Relaxed surfaces of Rh2Bi3 (P63/mmc)

Miller indices refer to the conventional cell with roughly a = 4.5 Å, c = 13.5 Å. A slab's termination, or an adsorbate's site, needn't be the most stable one. Unless it was free, the lattice is the bulk crystal's, which may come from another functional.

A (0001) slab with O2H added as an adsorbate (Bi18HO2Rh12), relaxed in RPBE with the first 21 atoms held:
33
Lattice="0 7.8945 0 -6.8368 3.9473 0 0 0 26.0803" pbc="T T F"
Bi -4.558 2.632 5.971
Bi 0 2.632 5.971
Bi -2.279 6.579 5.971
Rh -2.279 1.316 7.085
Rh -4.558 5.263 7.085
Rh 0 5.263 7.085
Bi 0 0 8.303
Bi -2.279 3.947 8.303
Bi -4.558 7.895 8.303
Rh -2.279 1.316 9.886
Rh -4.558 5.263 9.886
Rh 0 5.263 9.886
Bi -4.558 2.632 10.782
Bi 0 2.632 10.782
Bi -2.279 6.579 10.782
Bi -2.279 1.316 12.798
Bi -4.558 5.263 12.798
Bi 0 5.263 12.798
Rh -4.558 2.632 13.694
Rh 0 2.632 13.694
Rh -2.279 6.579 13.694
Bi -0.006 0.028 15.255
Bi -2.31 3.931 15.26
Bi -4.527 7.87 15.258
Rh -4.54 2.641 16.496
Rh 0.001 2.597 16.505
Rh -2.304 6.591 16.513
Bi -4.566 5.253 17.639
Bi -6.832 9.185 17.595
Bi -2.281 9.209 17.635
O -6.751 9.036 19.814
O -6.694 10.389 20.378
H -0.732 6.488 20.808

A (0001) slab with O2H added as an adsorbate (Bi18HO2Rh12), relaxed in RPBE with the first 21 atoms held:
33
Lattice="0 7.8945 0 -6.8368 3.9473 0 0 0 26.0803" pbc="T T F"
Bi -4.558 2.632 5.971
Bi 0 2.632 5.971
Bi -2.279 6.579 5.971
Rh -2.279 1.316 7.085
Rh -4.558 5.263 7.085
Rh 0 5.263 7.085
Bi 0 0 8.303
Bi -2.279 3.947 8.303
Bi -4.558 7.895 8.303
Rh -2.279 1.316 9.886
Rh -4.558 5.263 9.886
Rh 0 5.263 9.886
Bi -4.558 2.632 10.782
Bi 0 2.632 10.782
Bi -2.279 6.579 10.782
Bi -2.279 1.316 12.798
Bi -4.558 5.263 12.798
Bi 0 5.263 12.798
Rh -4.558 2.632 13.694
Rh 0 2.632 13.694
Rh -2.279 6.579 13.694
Bi -6.823 3.94 15.164
Bi -2.209 3.851 15.312
Bi -4.602 7.799 15.311
Rh -2.235 6.495 16.468
Rh -4.565 10.456 16.465
Rh -0.012 2.353 16.565
Bi -4.438 5.124 17.605
Bi -2.384 9.066 17.604
Bi -6.815 9.98 17.985
O -6.637 7.636 18.236
O -0.703 3.445 19.442
H -0.032 3.086 20.054
